Relaxed surfaces of Pt2CuO3 (P2/m)

Miller indices refer to the conventional cell with roughly a = 4.3 Å, b = 5.3 Å, c = 6.7 Å, beta = 106.5°. A slab's termination, or an adsorbate's site, needn't be the most stable one. Unless it was free, the lattice is the bulk crystal's, which may come from another functional.

A (001) slab (8 Cu, 24 O and 16 Pt atoms, net moment 2.1 μB), relaxed in r2SCAN with the first 24 atoms held:
48
Lattice="6.822 0 0 1.399 6.677 0 0 0 26.0795" pbc="T T F"
O 6.725 3.101 5.216
Cu 5.406 2.097 5.974
Pt 1.079 1.747 6.083
Pt 5.914 4.576 6.43
Cu 3.345 4.735 6.481
O 1.871 0.084 6.913
O 4.023 1.588 7.02
O 1.448 4.926 7.058
Pt 4.989 6.599 7.948
Cu 1.657 6.545 8.025
Cu 4.389 3.133 8.081
Pt 0.767 3.405 8.099
O 0.471 1.557 9.115
O 2.554 3.151 9.132
O 4.597 4.843 9.109
O 6.714 6.49 9.076
Pt 2.202 1.488 10.189
Pt 5.613 1.488 10.189
Pt 2.902 4.826 10.189
Pt 6.313 4.826 10.189
O 3.917 1.483 11.287
O 5.966 3.147 11.287
O 1.206 4.821 11.287
O 3.255 6.485 11.287
Cu 4.238 3.17 12.278
Pt 5.017 6.42 12.323
Cu 1.54 6.513 12.28
Pt 0.891 3.104 12.356
O 0.587 1.382 13.382
O 2.637 3.049 13.382
O 4.7 4.712 13.373
O 6.756 6.382 13.371
Pt 2.362 1.294 14.397
Pt 6.458 4.649 14.419
Cu 5.799 1.271 14.512
Cu 3.077 4.602 14.512
O 4.091 1.264 15.462
O 6.133 2.951 15.491
O 1.365 4.621 15.491
O 3.436 6.272 15.462
Pt 1.109 2.837 16.526
Pt 4.345 3.022 16.523
Pt 5.233 6.158 16.502
Pt 1.663 6.385 16.522
O 0.777 1.234 17.496
O 2.745 2.834 17.496
O 4.734 4.621 17.468
O 6.84 6.331 17.468

A (001) slab with H2O added as an adsorbate (8 Cu, 2 H, 25 O and 16 Pt atoms, net moment 0.3 μB), relaxed in r2SCAN with the first 24 atoms held:
51
Lattice="6.822 0 0 1.399 6.677 0 0 0 26.0795" pbc="T T F"
O 0.765 1.251 6.065
O 2.731 2.857 6.064
O 4.725 4.638 6.09
O 6.826 6.347 6.091
Pt 1.097 2.853 7.036
Pt 4.332 3.04 7.036
Pt 1.649 6.401 7.037
Pt 5.218 6.177 7.057
O 4.075 1.283 8.096
O 6.119 2.967 8.069
O 1.351 4.637 8.07
O 3.421 6.29 8.096
Cu 5.783 1.293 9.049
Cu 3.059 4.621 9.05
Pt 6.443 4.666 9.139
Pt 2.345 1.313 9.161
O 0.57 1.397 10.175
O 2.626 3.067 10.175
O 4.681 4.736 10.175
O 6.736 6.405 10.175
Pt 0.894 3.099 11.234
Pt 5.004 6.438 11.234
Cu 4.244 3.174 11.287
Cu 1.533 6.512 11.287
O 3.913 1.484 12.283
O 5.961 3.167 12.291
O 1.208 4.825 12.281
O 3.253 6.492 12.281
Pt 2.183 1.517 13.365
Pt 5.613 1.503 13.383
Pt 2.913 4.826 13.371
Pt 6.322 4.851 13.395
O 2.545 3.169 14.437
O 0.479 1.567 14.454
O 4.595 4.852 14.474
O 6.693 6.524 14.493
Pt 0.75 3.39 15.47
Cu 1.583 6.532 15.539
Cu 4.319 3.204 15.568
Pt 4.965 6.598 15.603
O 3.874 1.616 16.568
O 1.099 4.997 16.578
O 3.234 6.641 16.618
Pt 5.916 4.56 17.119
Pt 0.992 1.634 17.489
Cu 5.303 2.074 17.545
Cu 3.238 5.049 17.583
O 6.643 3.001 18.355
H 2.238 3.068 18.557
O 2.92 3.715 18.905
H 3.714 3.178 19.058

A (001) slab with NH3 added as an adsorbate (8 Cu, 3 H, 1 N, 24 O and 16 Pt atoms, net moment 0.4 μB), relaxed in r2SCAN with the first 24 atoms held:
52
Lattice="6.822 0 0 1.399 6.677 0 0 0 26.0795" pbc="T T F"
O 0.765 1.251 6.065
O 2.731 2.857 6.064
O 4.725 4.638 6.09
O 6.826 6.347 6.091
Pt 1.097 2.853 7.036
Pt 4.332 3.04 7.036
Pt 1.649 6.401 7.037
Pt 5.218 6.177 7.057
O 4.075 1.283 8.096
O 6.119 2.967 8.069
O 1.351 4.637 8.07
O 3.421 6.29 8.096
Cu 5.783 1.293 9.049
Cu 3.059 4.621 9.05
Pt 6.443 4.666 9.139
Pt 2.345 1.313 9.161
O 0.57 1.397 10.175
O 2.626 3.067 10.175
O 4.681 4.736 10.175
O 6.736 6.405 10.175
Pt 0.894 3.099 11.234
Pt 5.004 6.438 11.234
Cu 4.244 3.174 11.287
Cu 1.533 6.512 11.287
O 3.912 1.485 12.282
O 5.961 3.167 12.289
O 1.206 4.825 12.282
O 3.254 6.491 12.281
Pt 2.183 1.517 13.364
Pt 5.612 1.503 13.381
Pt 2.911 4.824 13.372
Pt 6.319 4.85 13.395
O 0.479 1.56 14.449
O 2.54 3.169 14.439
O 4.594 4.851 14.475
O 6.689 6.524 14.491
Pt 0.741 3.377 15.471
Cu 1.569 6.524 15.534
Cu 4.331 3.194 15.561
Pt 4.962 6.599 15.601
O 3.867 1.619 16.578
O 1.074 4.99 16.576
O 3.223 6.626 16.596
Pt 5.913 4.562 17.128
Pt 0.964 1.596 17.476
Cu 5.3 2.08 17.554
Cu 3.234 5.084 17.623
H 2.782 2.841 18.389
O 6.655 2.99 18.37
N 2.896 3.727 18.906
H 1.997 3.882 19.361
H 3.617 3.596 19.608

A (001) slab with NH3 added as an adsorbate (8 Cu, 3 H, 1 N, 24 O and 16 Pt atoms, net moment 2.6 μB), relaxed in r2SCAN with the first 24 atoms held:
52
Lattice="6.822 0 0 1.399 6.677 0 0 0 26.0795" pbc="T T F"
O 6.725 3.101 5.216
Cu 5.406 2.097 5.974
Pt 1.079 1.747 6.083
Pt 5.914 4.576 6.43
Cu 3.345 4.735 6.481
O 1.871 0.084 6.913
O 4.023 1.588 7.02
O 1.448 4.926 7.058
Pt 4.989 6.599 7.948
Cu 1.657 6.545 8.025
Cu 4.389 3.133 8.081
Pt 0.767 3.405 8.099
O 0.471 1.557 9.115
O 2.554 3.151 9.132
O 4.597 4.843 9.109
O 6.714 6.49 9.076
Pt 2.202 1.488 10.189
Pt 5.613 1.488 10.189
Pt 2.902 4.826 10.189
Pt 6.313 4.826 10.189
O 3.917 1.483 11.287
O 5.966 3.147 11.287
O 1.206 4.821 11.287
O 3.255 6.485 11.287
Cu 4.233 3.174 12.279
Pt 5.001 6.441 12.348
Cu 1.536 6.519 12.281
Pt 0.886 3.109 12.357
O 0.572 1.399 13.405
O 2.623 3.063 13.403
O 4.696 4.724 13.38
O 6.745 6.387 13.379
Pt 6.462 4.64 14.423
Pt 2.314 1.348 14.466
Cu 5.77 1.267 14.495
Cu 3.08 4.624 14.491
O 4.076 1.263 15.476
O 6.154 2.928 15.462
O 1.381 4.578 15.468
O 3.414 6.287 15.464
Pt 1.166 2.746 16.512
Pt 4.393 2.996 16.529
Pt 5.208 6.154 16.493
Pt 1.663 6.32 16.529
O 0.839 1.12 17.525
O 2.829 2.686 17.525
O 4.843 4.557 17.493
O 6.853 6.172 17.509
H 7.02 4.607 18.154
N 7.333 3.624 18.288
H 6.59 3.049 18.67
H 1.343 3.563 18.872

A (001) slab with NH3 added as an adsorbate (8 Cu, 3 H, 1 N, 24 O and 16 Pt atoms, net moment 0.5 μB), relaxed in r2SCAN with the first 24 atoms held:
52
Lattice="6.822 0 0 1.399 6.677 0 0 0 26.0795" pbc="T T F"
O 0.765 1.251 6.065
O 2.731 2.857 6.064
O 4.725 4.638 6.09
O 6.826 6.347 6.091
Pt 1.097 2.853 7.036
Pt 4.332 3.04 7.036
Pt 1.649 6.401 7.037
Pt 5.218 6.177 7.057
O 4.075 1.283 8.096
O 6.119 2.967 8.069
O 1.351 4.637 8.07
O 3.421 6.29 8.096
Cu 5.783 1.293 9.049
Cu 3.059 4.621 9.05
Pt 6.443 4.666 9.139
Pt 2.345 1.313 9.161
O 0.57 1.397 10.175
O 2.626 3.067 10.175
O 4.681 4.736 10.175
O 6.736 6.405 10.175
Pt 0.894 3.099 11.234
Pt 5.004 6.438 11.234
Cu 4.244 3.174 11.287
Cu 1.533 6.512 11.287
O 3.923 1.478 12.294
O 5.959 3.165 12.295
O 1.229 4.817 12.282
O 3.254 6.485 12.285
Pt 2.188 1.511 13.378
Pt 5.629 1.498 13.41
Pt 2.931 4.814 13.377
Pt 6.345 4.851 13.393
O 0.487 1.578 14.491
O 2.587 3.142 14.453
O 4.633 4.858 14.462
O 6.771 6.493 14.52
Cu 4.506 3.125 15.435
Cu 1.714 6.524 15.543
Pt 0.86 3.394 15.56
Pt 5.034 6.622 15.631
O 4.009 1.637 16.525
O 1.905 0.114 16.618
O 1.585 4.908 16.574
Cu 3.469 4.666 17.055
Pt 5.981 4.623 17.155
Pt 1.053 1.755 17.527
Cu 5.311 2.189 17.631
O 6.678 3.121 18.441
H 1.878 6.28 18.851
N 0.965 0.445 19.16
H 1.902 0.184 19.451
H 0.464 0.859 19.938
